Relaxed surfaces of Sr2FeN2 (P-1)

Miller indices refer to the conventional cell with roughly a = 6.6 Å, b = 8.7 Å, c = 8.9 Å, alpha = 90.1°, beta = 109.5°, gamma = 102.2°. A slab's termination, or an adsorbate's site, needn't be the most stable one. Unless it was free, the lattice is the bulk crystal's, which may come from another functional.

A (001) slab (10 Fe, 20 N and 20 Sr atoms, net moment 4 μB), relaxed in r2SCAN with the first 24 atoms held:
50
Lattice="6.5143 0 0 -1.8515 8.4785 0 0 0 31.7147" pbc="T T F"
N 3.887 2.921 12.209
Sr 4.871 0.427 12.655
Sr -0.551 3.792 13.592
N 0.49 1.468 13.744
N -0.787 6.532 13.779
Fe -0.487 8.381 13.944
Fe 0.918 6.55 14.335
N 1.292 8.312 14.526
N 1.817 5.057 14.555
Sr 2.834 2.629 14.688
Sr 3.963 6.047 15.64
N 4.905 3.55 16.075
Sr -0.152 1.353 16.329
Sr 0.544 4.653 16.918
Sr 1.242 8.373 17.142
N 2.087 2.466 17.197
Fe 3.828 3.23 17.577
N 3.634 7.772 17.765
Fe -1.258 7.129 18.337
N 0.365 6.481 18.905
Fe 2.003 2.564 19.078
N 3.746 3.32 19.458
Sr 2.754 5.881 19.529
Sr 5.292 1.134 19.744
Sr 3.193 1.725 8.02
Sr 3.567 5.22 8.445
N 1.832 3.587 8.567
Sr 6.364 0.559 8.808
N 5.18 3.008 8.879
Fe 0.286 3.718 9.32
N 2.095 0.064 9.633
Fe 1.868 7.742 9.839
N 3.484 7.044 10.367
Fe 4.962 3.194 10.75
N 0.143 4.033 11.089
Sr -0.686 6.569 11.109
Sr 1.777 1.872 11.348
Sr 2.479 5.105 11.886
Sr -0.507 4.425 20.301
N 0.955 2.209 20.63
Sr 0.085 8.26 20.98
Sr 3.018 3.094 21.95
N 4.163 0.83 21.99
N 2.605 5.833 22.225
Fe 3.059 7.684 22.324
Fe 4.364 5.753 22.661
N 5.451 4.354 22.799
N -1.603 7.446 22.772
Sr -0.316 1.884 23.048
Sr 0.622 5.964 23.776

A (001) slab (10 Fe, 20 N and 20 Sr atoms, net moment 6 μB), relaxed in r2SCAN with the first 24 atoms held:
50
Lattice="6.5143 0 0 -1.8515 8.4785 0 0 0 31.7033" pbc="T T F"
Sr 3.505 5.328 11.963
Sr 6.055 0.569 12.187
N 5.048 3.141 12.242
Fe 0.275 3.904 12.622
N 0.081 8.446 12.81
Fe 1.703 7.803 13.382
N 3.326 7.155 13.95
Fe 4.964 3.238 14.124
N 0.192 3.994 14.503
Sr -0.799 6.556 14.575
Sr 1.739 1.809 14.79
Sr 2.423 5.108 15.361
N 3.887 2.921 15.629
Sr 4.871 0.427 16.075
Sr -0.551 3.792 17.012
N 0.49 1.468 17.164
N -0.787 6.532 17.199
Fe -0.487 8.381 17.364
Fe 0.918 6.55 17.755
N 1.292 8.312 17.946
N 1.817 5.057 17.975
Sr 2.834 2.629 18.108
Sr 3.963 6.047 19.06
N 4.905 3.55 19.494
Sr 1.792 0.484 7.951
Sr 2.6 4.549 8.646
N 3.38 2.172 8.926
N 2.136 7.393 8.948
Fe 4.51 0.723 9.031
Fe 3.885 7.242 9.395
N 6.325 0.497 9.526
N 4.644 5.676 9.699
Sr 5.771 3.342 9.751
Sr 0.381 6.691 10.735
N 1.32 4.261 11.074
Sr 2.776 2.035 11.385
Sr -0.208 1.351 19.792
Sr 0.505 4.579 20.368
N 2.142 2.422 20.61
Sr 1.124 8.361 20.605
Fe 3.833 3.269 20.951
N 3.47 7.888 21.349
Fe -1.431 7.194 21.878
N 0.195 6.389 22.071
Fe 2.003 2.735 22.381
N 3.622 3.443 22.823
Sr 2.439 5.886 22.895
N 0.458 2.898 23.13
Sr 5.249 1.247 23.248
Sr -0.915 4.74 23.692

A (100) slab (10 Fe, 20 N and 20 Sr atoms, net moment 5.3 μB), relaxed in r2SCAN with the first 22 atoms held:
50
Lattice="8.6783 0 0 -0.0274 8.9082 0 0 0 26.0842" pbc="T T F"
Sr 4.457 4.989 10.728
Sr 4.473 8.56 10.848
N 4.581 2.315 11.173
N 7.872 2.226 11.333
N 6.281 6.784 11.608
Sr 1.991 2.278 11.665
N 1.992 4.897 11.801
N 2.024 8.483 11.845
Sr 7.943 4.697 12.192
Fe 2.105 6.686 12.386
Sr 8.056 8.756 12.401
Sr 5.089 2.548 13.712
Fe 2.366 4.618 13.683
Sr 5.186 6.619 13.894
N 2.45 2.824 14.225
N 2.471 6.408 14.267
Sr 2.46 0.121 14.399
N 6.845 4.529 14.48
N 5.187 0.176 14.795
N 8.645 0.085 14.941
Sr -0.008 2.738 15.209
Sr 0.006 6.321 15.346
Sr 6.496 4.766 7.804
Sr 6.497 8.729 7.855
Fe 3.981 6.752 8.101
N 3.992 4.916 8.299
Sr 3.821 2.271 8.37
N 4.009 8.569 8.372
N 8.164 6.712 8.491
N 6.658 2.311 8.806
N 1.346 2.272 9.127
Sr 1.404 4.968 9.062
Sr 1.414 8.468 9.173
Fe 8.344 2.267 9.565
Fe 7.221 6.764 10.036
Fe 6.215 2.294 10.559
Fe 6.935 0.107 15.504
Fe 5.892 4.553 16.044
Fe 4.812 0.13 16.556
Sr 3.047 2.822 16.915
N 3.125 0.124 16.994
Sr 3.057 6.354 17.026
N 6.506 0.086 17.294
N 4.984 4.598 17.607
Sr 0.632 0.127 17.667
N 0.439 2.753 17.685
N 0.445 6.37 17.773
Fe 0.502 4.551 18.017
Sr 6.631 2.568 18.224
Sr 6.628 6.562 18.292

A (1-10) slab (10 Fe, 20 N and 20 Sr atoms, net moment 6 μB), relaxed in r2SCAN with the first 21 atoms held:
50
Lattice="8.9083 0 0 2.1919 9.4246 0 0 0 26.0835" pbc="T T F"
N 4.42 5.429 10.909
N 8.592 1.025 11.086
N 5.009 1.077 11.075
Sr 2.305 0.964 11.208
Fe 4.498 7.181 11.361
Sr 6.891 4.824 11.522
Sr 2.042 4.594 11.604
N 8.983 6.474 12.122
Sr 7.194 8.445 12.603
Sr 10.765 8.348 12.679
N 4.519 8.074 12.874
N 2.277 2.547 13.209
Sr 4.93 2.351 13.395
Sr 8.513 2.244 13.485
N 6.727 4.22 13.988
Sr 4.751 6.069 14.512
Sr 8.822 5.869 14.584
Fe 2.294 3.519 14.729
Sr 2.299 0.338 14.898
N 4.917 0.245 14.998
N 8.504 0.183 15.004
Sr 7.047 4.902 7.931
N 4.447 5.093 7.924
Sr 1.806 4.907 8.005
N 8.816 6.744 8.492
Sr 6.947 8.571 9.03
Sr 2.101 8.738 9.032
Fe 4.454 6.182 9.255
Sr 4.428 3.049 9.418
N 7.049 3.034 9.615
N 1.746 3.053 9.645
N 4.498 7.981 9.72
Fe 8.865 2.554 9.883
Fe 8.989 6.703 10.301
Fe 6.8 1.475 10.696
N 2.365 5.321 15.291
Fe 8.902 9.217 15.395
Fe 6.725 3.983 15.803
Fe 6.833 8.15 16.225
N 2.283 2.688 16.404
N 5.049 7.632 16.459
N 8.65 7.67 16.492
Sr 2.363 7.602 16.661
Fe 2.324 4.479 16.881
Sr 8.746 2.105 17.044
Sr 4.693 1.966 17.06
N 6.852 3.907 17.62
Sr 4.969 5.76 18.097
N 2.327 5.574 18.221
Sr 8.639 5.772 18.156

A (010) slab (10 Fe, 20 N and 20 Sr atoms, net moment 5.7 μB), relaxed in r2SCAN with the first 25 atoms held:
50
Lattice="6.5143 0 0 2.961 8.4018 0 0 0 32.2487" pbc="T T F"
N 4.561 5.48 12.667
Sr 3.918 2.894 12.76
Sr 5.809 7.873 12.817
N 6.157 2.118 13.94
Sr 6.904 4.631 13.9
N 7.957 7.126 13.992
Fe 6.074 0.25 14.188
Fe 1.384 1.801 14.731
N 2.462 3.324 14.931
Sr 3.519 5.817 14.972
N 4.263 8.334 14.972
Sr 4.615 2.572 16.098
Sr 6.494 7.569 16.151
N 5.888 4.959 16.311
Sr 1.519 3.957 17.384
Sr 0.31 0.067 17.531
N 3.283 5.851 17.718
Fe 4.988 5.299 17.781
N 4.436 0.738 18.079
Fe 2.812 1.356 18.679
N 1.191 1.978 19.274
N 5.362 5.249 19.552
Fe 3.584 5.835 19.574
Sr 5.313 2.647 19.823
Sr 7.09 7.162 19.993
Sr 8.432 7.233 7.667
N 1.837 4.961 8.383
Sr 3.656 3.453 8.814
Sr 5.026 7.838 9.157
N 5.26 5.311 9.43
Fe 7.027 4.865 9.456
N 9.209 8.369 9.766
Fe 4.621 0.703 10.161
N 3.037 1.354 10.801
Sr 7.154 2.028 11.202
N 7.183 4.637 11.249
Fe 5.47 5.159 11.209
Sr 2.417 6.486 11.493
Sr 2.033 3.63 21.112
N 2.753 6.19 21.165
Sr 1.021 0.182 21.359
N 6.156 7.684 22.281
Sr 5.024 5.37 22.36
Fe 4.005 0.909 22.511
N 4.068 2.84 22.471
Fe 5.774 2.491 23.017
N 5.757 0.722 23.101
N 7.021 3.751 23.129
Sr 8.148 6.688 23.434
Sr 2.349 2.794 24.436

A (011) slab (10 Fe, 20 N and 20 Sr atoms, net moment 4 μB), relaxed in r2SCAN with the first 18 atoms held:
50
Lattice="6.5143 0 0 1.1095 12.4062 0 0 0 27.1959" pbc="T T F"
N 4.253 3.545 11.417
N 1.302 8.939 11.685
N 4.996 7.388 11.791
N 1.6 5.279 11.943
Sr 3.533 9.182 13.07
Fe 1.703 0.1 13.43
N 6.595 0.961 13.441
Sr 4.203 1.825 13.388
Sr 3.943 5.498 13.423
Sr 7.073 7.097 13.4
N 4.436 11.645 13.411
Sr 6.825 10.781 13.467
Sr 0.957 3.45 13.773
N 2.927 7.38 14.965
N 6.015 5.243 15.068
N 3.196 3.685 15.164
N 6.836 8.992 15.387
Fe 2.027 8.63 15.81
Sr 6.874 11.775 8.05
N 4.739 1.032 9.487
N 6.177 9.96 9.627
N 2.154 11.491 9.633
N 2.123 2.963 9.811
Fe 3.821 2.385 10.059
Sr 2.792 7.278 10.367
Fe 1.269 10.181 10.353
Sr 6.03 5.124 10.464
Sr 4.446 11.614 10.594
Sr 0.403 1.27 10.73
Fe 6.086 8.572 10.887
Fe 2.575 4.122 11.048
Fe 4.951 4.011 15.995
Sr 3.962 11.456 16.232
Sr 6.353 0.908 16.321
Sr 1.702 5.511 16.375
Sr 5.105 7.397 16.397
Fe 3.119 2.557 16.635
Fe 7.096 10.2 16.836
N 2.352 9.705 17.185
N 1.974 1.436 17.526
N 4.81 2.838 17.521
N 6.013 11.385 17.708
Sr 0.606 3.183 18.822
N 1.627 5.576 18.896
Sr 3.862 0.862 19.029
N 4.916 7.29 18.974
Fe 6.543 6.435 19.144
Sr 2.589 8.06 19.097
Sr 3.929 4.849 19.269
Sr 5.773 9.602 19.529

A (10-2) slab (15 Fe, 30 N and 30 Sr atoms, net moment 7.2 μB), relaxed in r2SCAN with the first 25 atoms held:
75
Lattice="8.6783 0 0 -2.8069 12.8089 0 0 0 27.4803" pbc="T T F"
N 2.019 5.794 11.927
Sr 0.034 9.614 11.861
Sr -0.708 6.088 12.254
Sr 3.111 11.027 12.326
Sr -1.985 12.547 12.697
N 0.662 11.931 12.754
Fe 2.393 7.453 12.859
Sr 3.877 1.702 13.155
N 6.604 2.092 13.244
N 6.872 8.166 13.226
N 1.384 2.195 13.381
Fe -0.332 2.72 13.57
Fe 5.898 9.635 13.739
Fe 6.258 3.718 13.915
N 4.608 4.287 14.115
N -0.779 4.404 14.256
Sr 2.018 4.733 14.325
N 4.918 11.102 14.256
Fe 0.742 11.794 14.625
N 2.477 7.319 14.728
Sr 5.117 6.742 14.803
Sr 6.63 0.371 15.226
Sr 0.019 8.208 15.159
N 3.916 0.643 15.556
Sr 3.095 9.64 15.619
Sr 1.038 4.82 7.825
Sr 0.379 1.351 8.084
N 2.315 2.811 8.062
Sr 4.35 6.209 8.185
N 2.003 7.066 8.624
Sr -0.548 7.927 8.611
Fe 3.81 2.971 8.966
Sr 2.526 9.746 8.981
N 5.247 10.126 9.209
N -0.593 3.393 9.262
Fe 6.961 4.809 9.315
N 0.018 10.192 9.385
Fe -1.693 10.815 9.404
Fe 4.854 11.755 9.787
N 6.191 6.365 9.944
N -2.174 12.538 10.024
Sr 0.645 12.72 10.048
N 3.183 12.204 10.075
Fe 2.086 6.994 10.483
Sr 6.493 1.876 10.658
N 3.998 2.548 10.71
Sr 1.409 3.321 10.927
Sr 5.212 8.424 11.067
N 2.515 8.633 11.375
Sr 4.475 4.895 11.538
Sr 1.458 1.557 15.954
N 0.621 10.606 16.115
Sr -2.086 10.852 16.402
Sr 4.532 3.08 16.58
N 1.948 3.924 16.792
Sr -0.56 4.562 16.835
Fe 1.036 12.255 17.005
Sr 2.464 6.514 17.421
N -0.019 7.085 17.442
N 8.413 0.071 17.535
N 5.268 6.757 17.486
Fe 6.974 7.493 17.71
Fe 4.828 8.425 18.047
Fe 7.546 1.616 18.073
N 3.192 9.065 18.127
N 6.52 3.104 18.219
N 6.484 9.128 18.268
Sr 0.594 9.547 18.522
Fe 2.14 3.53 18.552
Sr 3.717 11.39 18.885
N 1.093 12.179 18.86
Sr 1.53 0.236 19.332
N 3.648 3.62 19.42
Sr 5.567 5.082 19.421
Sr 4.91 1.594 19.703

A (110) slab (15 Fe, 30 N and 30 Sr atoms, net moment 10 μB), relaxed in r2SCAN with the first 28 atoms held:
75
Lattice="8.9083 0 0 -2.1386 11.7174 0 0 0 28.6348" pbc="T T F"
Sr 2.532 0.542 11.919
Sr 6.603 0.542 12.131
Sr 2.534 9.024 12.072
Sr 6.593 9.023 12.316
N 0.16 1.018 12.896
Sr 0.107 6.418 13.008
N 2.725 6.479 13.129
N 6.312 6.465 13.19
Sr 2.81 3.811 13.466
N 2.37 11.138 13.479
Sr 6.381 3.85 13.583
Fe 4.515 6.676 13.692
N 0.136 3.94 13.907
Fe 0.114 2.213 14.232
Fe 4.556 1.052 14.319
Fe -2.064 11.596 14.391
N 6.829 9.836 14.787
Fe 2.446 7.119 14.938
Sr 0.573 9.945 15.035
N 4.599 2.688 15.156
Sr 4.156 9.993 15.166
N 0.652 7.329 15.444
N 4.235 7.322 15.497
Sr 6.856 7.416 15.595
N 0.036 1.192 15.725
Sr 0.367 4.798 16.35
Sr 2.507 1.563 16.503
Sr 4.438 4.798 16.563
Sr 6.323 7.597 7.543
Sr -0.388 4.373 7.918
Sr 2.521 2.065 8.634
N -0.507 8.458 8.667
Sr 2.671 11.056 8.916
N 8.298 2.131 9.015
Sr 6.428 11.349 9.105
N 4.932 1.826 9.17
N 4.735 7.008 9.31
Fe 6.624 2.31 9.561
N 0.117 11.388 9.558
Fe 4.55 8.732 9.687
Fe -0.033 9.672 9.855
Fe -0.12 7.316 9.992
N -0.013 5.576 10.148
Sr 2.732 5.749 10.222
Fe 4.558 2.811 10.724
Sr 6.228 5.682 10.716
N 4.557 10.275 10.666
N 2.752 3.078 10.991
N 6.395 3.087 11.166
Sr 0.166 3.168 11.225
N 0.134 8.549 11.292
Sr 6.563 1.605 16.644
N 6.814 5.216 17.315
Sr 6.793 10.658 17.365
N 0.557 10.747 17.474
N 4.186 10.741 17.619
Sr 0.699 8.142 17.9
Fe 2.388 11.004 17.923
N 2.425 3.552 17.988
Sr 4.243 8.045 18.237
N 6.923 8.297 18.424
Fe 7.095 6.495 18.689
Fe 7.022 4.136 18.753
N 6.833 2.385 19.018
Fe 2.462 5.079 18.984
Fe 0.319 11.495 19.1
N 2.243 6.817 19.271
N 4.159 0.238 19.498
Sr 0.514 2.484 19.509
Sr 4.327 2.737 19.703
N -1.366 11.666 19.653
Sr 6.633 0.07 19.903
N 7.578 5.237 19.993
Sr -1.567 9.366 20.601
Sr 0.645 6.17 21.026
